Relaxed structures: amorphous As17Ge5Se78

A learned potential made each cell by melting and quenching, and DFT then relaxed it at 0 K.

A cell of the glass, with its volume free (As18Ge5Se81), relaxed in r2SCAN+rVV10:
104
Lattice="14.6801 0 0 0 14.6801 0 0 0 14.6801" pbc="T T T"
As 9.548 7.58 0.026
Se 8.472 0.948 0.226
Se 11.944 7.303 0.209
As 0.678 0.828 0.521
As 7.615 4.74 0.555
Se 5.387 2.039 0.669
Se 9.381 3.052 0.749
Se 5.356 12.056 0.83
Se 14.289 4.665 0.911
Se 13.238 10.849 1.116
Se 3.615 3.404 1.327
Se 9.299 11.242 1.264
Se 2.699 14.448 1.277
Se 12.166 5.359 1.589
Se 0.972 7.899 1.654
Se 12.098 1.519 1.829
Se 6.347 8.628 1.943
Se 4.479 10.115 1.941
Se 8.959 6.274 1.959
Se 13.676 14.452 1.952
Se 7.994 0.029 2.357
Se 1.159 5.668 2.37
As 9.89 13.232 2.575
Se 4.736 6.056 3.303
Se 1.446 12.312 3.295
As 12.623 11.222 3.412
Se 11.817 8.982 3.659
Se 4.986 1.099 3.911
Ge 12.274 2 4.147
As 6.659 12.325 4.112
As 6.02 7.905 4.251
Se 0.145 10.602 4.263
Se 6.382 2.964 4.41
Se 8.119 6.808 4.711
Se 9.016 12.508 4.681
Se 14.533 2.434 4.757
Se 10.5 3.414 4.832
Se 4.703 4.491 5.041
Se 2.085 13.846 4.983
Se 11.51 0.068 5.321
Se 5.7 14.138 5.426
As 14.645 0.115 5.509
Se 11.626 6.432 5.606
As 9.474 1.356 5.682
As 11.94 8.799 6.044
Se 6.452 10.989 6.138
Se 9.681 9.544 6.531
Se 3.321 9.053 6.692
Se 4.149 11.228 6.687
Se 0.029 6.156 6.923
Se 8.007 6.848 7.113
Se 12.542 12.282 7.332
Se 3.974 1.713 7.62
Se 7.738 4.554 7.648
As 12.502 5.428 7.58
Se 0.551 1.023 7.671
Se 9.778 1.607 8.071
Se 10.383 12.717 8.27
Se 1.571 4.991 8.351
As 5.49 5.095 8.374
Se 7.509 1.319 8.542
Se 3.834 14.36 8.593
Se 4.099 8.158 8.739
Se 13.504 10.662 8.699
As 9.999 10.366 8.76
Se 7.303 13.677 8.937
Se 1.355 13.97 8.924
Se 11.709 7.207 9.07
Se 7.627 10.421 9.282
Se 4.518 3.16 9.497
As 14.56 4.05 9.776
Se 2.208 7.871 10.086
Se 12.719 0.726 10.227
Se 10.788 4.194 10.214
Se 8.159 6.874 10.199
Se 6.092 5.818 10.655
Se 13.629 11.857 10.773
Se 1.41 2.612 10.964
Se 7.862 8.999 11.138
As 11.855 6.143 11.214
Se 5.1 12.086 11.31
As 6.676 13.887 11.292
Ge 11.359 2.266 11.446
Se 2 9.854 11.355
Se 14.217 5.732 11.463
Se 9.314 1.204 11.889
Ge 14.276 1.379 11.902
As 10.234 13.61 11.859
Se 3.368 13.455 12.14
Se 13.412 10.048 12.207
Se 8.186 12.61 12.682
Se 11.088 9.982 12.755
Se 4.215 4.583 12.96
Se 0.484 14.237 13.137
Se 5.962 3.037 13.189
Se 12.797 2.646 13.296
Se 8.489 5.889 13.302
As 2.946 9.242 13.51
Se 2.457 3.343 13.933
Se 11.588 13.686 13.87
Se 1.126 7.709 13.996
Ge 3.318 12.714 14.428
Se 1.693 11.011 14.583
Ge 11.255 11.466 14.631

A cell of the glass, with its volume free (As16Ge5Se76), relaxed in r2SCAN+rVV10:
97
Lattice="14.281 0 0 0 14.281 0 0 0 14.281" pbc="T T T"
Se 8.587 12.05 0.007
Se 2.364 7.307 0.072
Se 11.37 3.955 0.372
Se 5.466 9.661 0.539
Se 8.338 6.02 0.94
Ge 6.353 11.84 0.858
Se 3.743 4.299 1.066
Se 8.326 1.809 1.428
Se 11.781 0.395 1.836
Se 0.355 2.565 1.854
Se 11.195 10.223 2.047
Se 4.493 2.241 2.155
As 0.207 9.954 2.213
Se 1.03 13.43 2.252
As 2.504 6.96 2.504
Se 7.134 5.347 2.793
Se 0.372 6.001 2.916
Se 8.018 8.927 2.936
Se 6.298 12.636 3.102
As 13.793 0.758 3.171
Se 10.716 2.012 3.173
Se 12.619 8.859 3.301
As 6.069 7.507 3.4
Se 2.117 9.147 3.421
As 1.408 3.901 3.577
Se 0.147 11.804 3.723
Se 10.223 12.757 3.837
Se 5.574 2.689 4.119
Ge 7.244 10.773 4.239
Se 2.694 0.628 4.623
As 9.665 0.567 4.912
Se 10.596 6.204 5.258
Se 5.194 10.016 5.275
Se 14.113 3.467 5.37
Se 3.484 12.868 5.532
Se 6.62 6.673 5.572
Se 9.108 11.54 5.559
Se 3.847 2.263 5.808
Se 11.567 0.59 6.369
Se 8.231 3.249 6.436
Se 3.232 5.385 6.351
As 9.425 8.032 6.36
Ge 0.977 4.865 6.925
Se 5.811 8.505 6.946
Se 0.625 10.582 6.878
Se 0.2 7.1 7.021
As 2.571 7.68 6.952
Ge 9.757 4.963 7.1
Se 2.09 12.464 7.326
Se 11.49 8.684 7.408
Se 6.547 0.09 7.72
Se 6.801 12.065 7.982
Se 1.346 1.67 8.141
As 10.658 1.692 8.329
Se 6.733 3.571 8.282
Se 11.524 3.973 8.308
Se 8.624 6.673 8.268
As 12.102 11.89 8.27
Se 10.45 10.24 8.844
Se 0.657 3.761 9.023
Se 14.132 10.743 9.078
Se 4.808 11.389 9.09
Se 2.744 7.575 9.406
Se 3.07 1.068 9.611
Se 12.49 0.897 9.696
Se 4.813 6.656 9.925
Se 4.19 4.316 9.988
As 6.443 0.68 10.086
Se 7.889 2.667 10.128
Se 11.32 13.199 10.128
Se 6.935 9.289 10.237
Se 13.122 7.075 10.446
Se 7.796 13.148 10.874
Se 2.401 13.493 10.878
As 5.571 10.941 11.364
Se 8.462 8.494 11.821
Se 3.341 10.056 11.827
Se 5.077 3.343 11.911
Se 7.938 6.195 11.857
Se 11.406 6.407 11.863
Se 0.318 8.217 11.919
As 12.245 4.159 12.404
Se 11.556 10.594 12.609
Se 13.826 11.182 12.596
Se 10.183 1.11 12.651
Se 0.25 4.629 12.921
Se 13.554 13.59 12.96
Se 1.552 14.026 13.04
Ge 8.255 14.059 13.018
Se 3.234 3.108 13.415
Se 6.525 5.944 13.668
As 9.257 3.069 13.861
As 0.04 6.824 13.921
Se 4.582 12.966 14.049
Se 6.633 1.168 14.086
As 3.414 10.793 14.123
Se 11.231 9.001 14.271

A cell of the glass, with its volume free (As18Ge5Se80), relaxed in r2SCAN+rVV10:
103
Lattice="14.7759 0 0 0 14.7759 0 0 0 14.7759" pbc="T T T"
Se 1.612 12.17 0.143
Se 7.768 5.541 0.198
Se 14.626 14.716 0.245
Se 11.26 13.144 0.367
Se 4.268 4.082 0.511
Se 11.857 4.903 0.494
Se 13.735 2.136 0.602
As 5.524 6.202 0.715
As 7.37 11.049 0.845
Se 9.86 9.695 0.933
Se 5.011 11.958 0.857
Se 10.318 0.429 1.017
Se 1.273 5.563 1.218
Se 14.108 6.69 2.063
Se 12.054 1.525 2.196
Se 6.535 9.354 2.373
Se 6.889 1.889 2.473
Se 8.87 3.13 2.556
Ge 5.253 3.64 2.623
Se 7.965 12.851 2.59
As 5.699 13.377 2.622
Se 1.946 2.63 2.725
Se 6.226 5.784 3.022
As 8.638 8.451 3.211
Se 12.856 10.112 3.497
Se 10.944 11.486 3.454
Se 0.97 11.82 3.497
Se 2.7 13.312 3.869
As 0.549 1.175 4.081
Se 3.404 7.069 4.079
Se 3.643 3.155 4.309
Se 14.6 6.447 4.345
Se 4.623 11.874 4.442
Se 13.616 2.81 4.612
Se 9.452 10.16 4.713
Se 9.457 3.005 4.819
Se 1.403 8.127 4.76
Se 12.948 13.866 4.764
Se 10.419 0.82 4.96
Se 7.382 8.278 5.487
Ge 14.515 12.198 5.545
Se 13.377 10.122 5.796
Se 7.251 14.397 5.924
As 12.583 1.12 6.052
Se 5.881 4.887 6.155
As 6.455 12.141 6.226
Ge 4.027 6.417 6.29
Se 1.323 1.43 6.362
Se 5.502 0.959 6.702
Se 11.922 5.52 6.824
Se 8.434 6.622 6.788
As 2.609 14.22 6.839
Se 10.644 7.358 7.464
Se 4.221 8.44 7.542
Se 0.966 12.527 7.497
Se 10.683 12.719 7.485
Se 2.345 5.356 7.631
As 9.87 2.693 7.845
Se 5.238 12.247 8.258
Se 8.61 12.085 8.418
As 5.93 3.977 8.458
Se 8.516 9.728 8.544
Se 11.751 4.015 8.64
Se 0.334 8.595 8.714
Ge 2.438 7.439 8.774
Ge 5.167 14.605 8.81
Se 8.296 4.08 9.046
Se 11.588 14.197 9.093
Se 2.86 0.163 9.182
Se 9.921 0.987 9.584
Se 6.034 5.979 9.775
As 0.034 2.571 9.967
Se 0.031 4.98 10.195
Se 6.726 0.595 10.456
Se 14.12 12.711 10.499
As 8.259 8.844 10.759
Se 1.368 11.506 10.784
Se 0.476 9.346 10.946
Se 3.008 7.447 11.106
Se 4.222 5.446 11.189
Se 1.953 2.145 11.358
Se 6.402 10.199 11.52
Se 13.096 2.492 11.668
Se 11.433 6.093 11.843
Se 5.333 1.607 12.016
As 9.749 4.359 12.033
Se 4.225 12.85 12.113
Se 9.872 9.87 12.204
As 14.162 4.51 12.499
Se 13.003 12.128 12.484
Se 7.643 5.463 12.587
As 2.086 13.663 12.988
Se 1.419 3.441 13.278
As 5.325 14.436 13.543
As 12.696 14.25 13.559
Se 6.364 9.223 13.662
As 8.919 8.451 13.914
Se 10.37 3.383 14.088
Se 1.828 6.796 14.057
Se 11.445 6.867 14.067
Se 0.626 10.149 14.352
Se 3.226 0.315 14.593
Se 2.637 8.87 14.738

A cell of the glass, with its volume free (As16Ge5Se76), relaxed in r2SCAN+rVV10:
97
Lattice="14.2539 0 0 0 14.2539 0 0 0 14.2539" pbc="T T T"
As 2.781 1.688 0.084
Se 3.902 10.226 0.051
Se 14.141 13.39 0.432
Se 0.817 2.996 0.452
Se 11.07 1.457 0.694
Se 6.597 7.572 0.94
As 8.744 8.695 0.852
Se 0.643 9.394 0.896
Se 7.175 11.811 1.106
As 8.7 1.417 1.248
Se 10.313 6.857 1.208
Se 8.379 3.836 1.296
Se 4.628 13.583 1.543
Se 3.08 5.935 1.594
Se 13.936 7.382 1.585
Se 6.063 3.741 1.805
Se 2.757 0.671 2.251
Se 12.283 4.325 2.873
As 11.473 2.018 2.974
As 1.295 6.419 3.132
Se 13.634 0.985 3.197
Se 7.641 12.82 3.184
As 5.924 0.294 3.324
Se 10.038 10.667 3.309
Se 3.449 9.902 3.45
Se 9.815 7.186 3.562
As 11.011 12.885 3.586
Se 5.733 9.588 3.772
As 12.157 9.677 3.859
Se 13.172 11.897 3.991
Se 5.568 3.796 4.123
Ge 10.68 5.148 4.435
Se 4.555 5.927 4.532
Se 2.063 8.297 4.501
Se 1.927 2.892 4.784
Se 8.93 3.614 4.958
Se 4.446 13.517 4.957
As 13.911 2.22 5.245
Se 6.551 10.814 5.707
Se 13.182 7.25 6.003
Se 10.751 13.151 5.971
Se 12.046 9.284 6.243
Se 8.831 0.233 6.259
Se 5.458 7.202 6.309
As 10.247 2.214 6.384
Se 8.399 9.571 6.383
Se 4.563 0.933 6.595
Se 11.654 5.572 6.577
Se 0.147 0.34 6.686
Se 2.154 3.396 7.064
Se 3.676 10.964 7.11
Se 1.797 5.719 7.177
Se 1.364 11.155 7.388
Ge 4.052 6.11 7.913
Se 1.008 8.918 8.074
Se 5.083 3.984 8.194
Se 8.715 5.228 8.337
As 5.471 13.876 8.416
Se 7.845 8.738 8.52
Se 13.68 1.43 8.623
Se 9.961 3.25 8.588
Se 11.747 0.251 9.206
Se 4.275 10.619 9.374
Se 6.741 1.32 9.543
Se 9.526 11.981 9.505
Se 12.994 12.417 9.453
Se 6.787 4.897 9.579
Se 13.604 6.422 9.745
Se 7.562 10.737 9.744
Se 3.432 14.15 9.729
Ge 2.634 8.938 9.838
Se 11.439 8.734 9.919
Se 3.719 6.861 10.18
Se 0.453 4.575 10.712
Ge 11.349 10.967 10.678
Se 0.42 13.199 11.244
Se 3.231 2.97 11.266
Se 12.896 3.268 11.437
Ge 5.375 1.822 11.47
As 12.711 7.633 11.662
Se 1.313 9.691 11.657
Se 7.773 7.342 11.756
Se 4.493 13.794 11.799
Se 10.866 6.171 12.357
Se 5.357 9.946 12.511
As 12.763 13.446 12.721
Se 6.722 3.069 12.832
Se 8.907 9.142 12.768
Se 12.034 11.114 12.922
Se 3.824 4.545 12.974
As 5.734 7.566 12.974
Se 7.997 0.603 13.319
Se 12.212 4.494 13.307
Se 1.921 13.702 13.418
As 2.275 8.588 13.568
As 1.681 5.152 13.941
Se 8.893 12.654 14.013

A cell of the glass, with its volume free (As18Ge5Se80), relaxed in r2SCAN+rVV10:
103
Lattice="14.5739 0 0 0 14.5739 0 0 0 14.5739" pbc="T T T"
Se 0.671 12.083 0.145
Se 11.941 12.992 0.184
Se 2.57 7.08 0.632
Se 9.694 3.886 0.777
Se 8.935 10.726 0.911
Se 11.972 0.712 0.976
Se 12.057 4.03 1.039
As 9.815 12.945 1.313
Se 5.329 5.274 1.404
As 13.255 7.51 1.493
As 7.092 6.901 1.638
Se 5.452 8.717 1.819
Se 3.793 1.376 1.95
Se 2.399 14.04 1.892
Se 11.68 9.256 2.006
Se 7.374 0.239 2.105
Se 6.622 3.496 2.143
As 4.143 12.341 2.1
Se 13.837 0.733 2.332
Se 12.431 5.601 2.713
Ge 1.884 6.737 2.928
Se 0.064 8.211 3.337
Se 2.771 10.73 3.263
Se 1.219 4.498 3.459
Se 10.777 12.456 3.481
As 5.493 0.845 3.595
Se 7.599 6.558 3.984
Se 9.108 2.912 4.212
Se 4.934 13.179 4.221
Se 3.322 3.824 4.322
Se 3.714 7.402 4.335
As 7.083 4.222 4.463
As 13.531 14.199 4.586
As 7.87 10.576 4.683
Se 14.132 11.891 4.652
Se 12.434 3.183 4.829
As 1.943 12.375 4.824
Se 8.879 12.764 4.81
Se 0.821 0.869 5.396
Se 9.547 9.115 5.598
Se 3.614 5.586 5.844
Se 10.28 5.769 6.129
As 10.385 3.355 6.234
As 13.812 5.903 6.286
Se 11.702 14.45 6.262
Ge 13.894 2.431 6.488
Se 13.987 9.431 6.68
Se 6.751 11.05 6.746
Se 2.542 11.063 6.796
Se 6.234 14.411 6.932
Se 10.46 10.501 7.224
Se 5.725 2.075 7.266
Se 0.756 7.548 7.256
Se 0.584 4.18 7.416
Se 11.921 6.091 7.789
Se 12.868 0.88 8.008
Se 7.963 2.539 8.051
Se 7.492 6.228 8.133
Se 4.296 8.302 8.13
As 8.544 11.513 8.306
Se 1.295 12.165 8.363
Se 13.819 10.743 8.53
Se 5.352 13.298 8.9
Se 3.753 4.735 9.229
Ge 5.414 6.485 9.181
As 7.844 4.314 9.663
Se 10.15 3.889 9.787
Se 7.731 9.853 9.846
Se 10.53 13.914 10.188
As 3.93 1.412 10.317
Se 0.552 2.501 10.327
Se 13.993 5.956 10.366
Ge 3.974 8.903 10.405
Se 5.976 0.153 10.627
Se 13.177 3.734 10.774
Se 1.72 8.994 11.044
Se 4.548 11.116 11.045
As 10.93 7.804 11.126
Se 11.254 10.236 11.066
Se 4.508 3.592 11.18
Se 5.391 7.305 11.448
Se 11.838 0.65 11.592
As 2.201 11.306 11.652
Se 8.911 13.032 11.664
As 8.975 10.601 11.78
Se 8.539 2.423 12.051
Se 13.094 7.251 12.087
Se 13.765 13.863 12.095
Ge 0.749 1.089 12.243
Se 2.993 0.317 12.31
Se 8.265 5.913 12.568
As 9.934 4.204 12.95
Se 9.709 7.636 13.232
Se 6.616 2.258 13.482
Se 2.162 3.673 13.938
Se 14.214 10.001 13.965
Se 2.664 11.067 14.032
Se 1.025 5.764 14.067
Se 5.907 9.417 14.186
Se 0.326 2.259 14.317
Se 11.913 10.024 14.307
Se 6.918 11.501 14.437
Se 6.579 0.131 14.5

A cell of the glass, with its volume free (As16Ge5Se76), relaxed in r2SCAN+rVV10:
97
Lattice="14.3136 0 0 0 14.3136 0 0 0 14.3136" pbc="T T T"
Se 0.92 6.91 0.028
Se 11.386 8.678 0.164
Se 6.86 13.672 0.649
As 8.133 4.097 0.662
Se 3.304 12.922 0.912
Se 13.307 5.905 1.046
Se 2.933 3.768 1.147
Se 2.653 9.667 1.242
Se 4.789 0.325 1.335
As 9.647 0.876 1.613
Se 5.505 7.392 1.945
Se 13.9 11.137 2.393
Se 9.248 6.637 2.467
Se 3.878 11.22 2.511
Se 8.956 2.957 2.639
Se 8.17 13.554 2.594
Se 11.592 11.024 2.767
Se 11.644 0.373 2.918
Ge 7.43 7.96 3.23
As 12.323 2.664 3.341
Se 13.74 5.911 3.34
Se 7.864 10.271 3.381
Se 0.395 2.409 3.598
Se 0.552 9.435 3.673
Ge 5.007 6.256 3.978
Se 4.968 3.862 4.113
Se 12.297 7.535 4.329
Se 2.039 13.558 4.384
Se 10.294 6.315 4.544
Se 2.897 7 4.783
Se 11.261 11.983 4.874
Se 4.197 14.054 5.148
Se 0.668 0.859 5.374
Se 6.754 7.122 5.359
Se 6.856 3.523 5.517
Se 11.925 2.893 5.728
As 7.302 10.196 5.739
Se 1.193 10.579 5.658
Se 9.767 1.931 5.804
Se 4.825 10.29 5.805
Se 7.974 12.473 6.236
Se 11.009 10.071 6.267
Se 0.61 4.99 6.583
As 3.005 5.461 6.624
As 4.728 12.419 6.9
Se 0.397 9.103 7.282
Se 6.397 4.476 7.606
Se 12.066 13.896 7.553
As 9.97 0.717 7.887
Se 8.921 7.862 7.944
As 12.804 10.444 7.864
Se 6.441 0.853 7.963
Se 10.149 5.905 8.14
As 12.441 6.809 8.197
Se 2.726 11.999 8.17
As 4.891 2.685 8.338
Se 7.355 11.854 8.418
Se 3.01 6.912 8.567
Ge 0.596 4.292 8.844
Se 0.331 1.954 8.908
Se 10.822 2.667 9.074
Se 12.125 8.829 9.524
Se 9.411 11.362 9.547
Se 2.999 13.791 9.68
Se 2.709 4.961 9.835
Se 12.293 13.78 9.874
Se 13.076 5.322 9.992
Se 6.348 8.907 10.035
Ge 6.282 0.554 10.306
As 8.684 8.285 10.328
As 12.667 1.83 10.355
Se 5.289 2.676 10.73
Se 8.297 5.94 10.9
Se 4.79 13.132 11.054
Se 14.215 11.402 11.181
Se 8.366 0.176 11.387
As 8.231 12.083 11.564
As 0.016 7.759 12.213
Ge 5.849 8.323 12.26
Se 0.727 13.285 12.315
Se 3.5 7.949 12.36
Se 11.935 7.415 12.562
Se 0.301 3.084 12.823
Se 7.396 6.633 12.963
Se 0.367 9.963 13.047
Se 9.211 3.013 13.108
Se 11.264 4.147 13.117
Se 9.972 12.013 13.225
Se 11.814 0.549 13.282
As 3.555 10.196 13.341
Se 5.98 10.062 13.849
Se 9.431 9.814 14.013
Se 4.621 4.582 14.066
Se 13.568 13.555 14.131
Se 1.931 2.083 14.183
As 12.741 2.604 14.26
Se 6.199 2.825 14.267
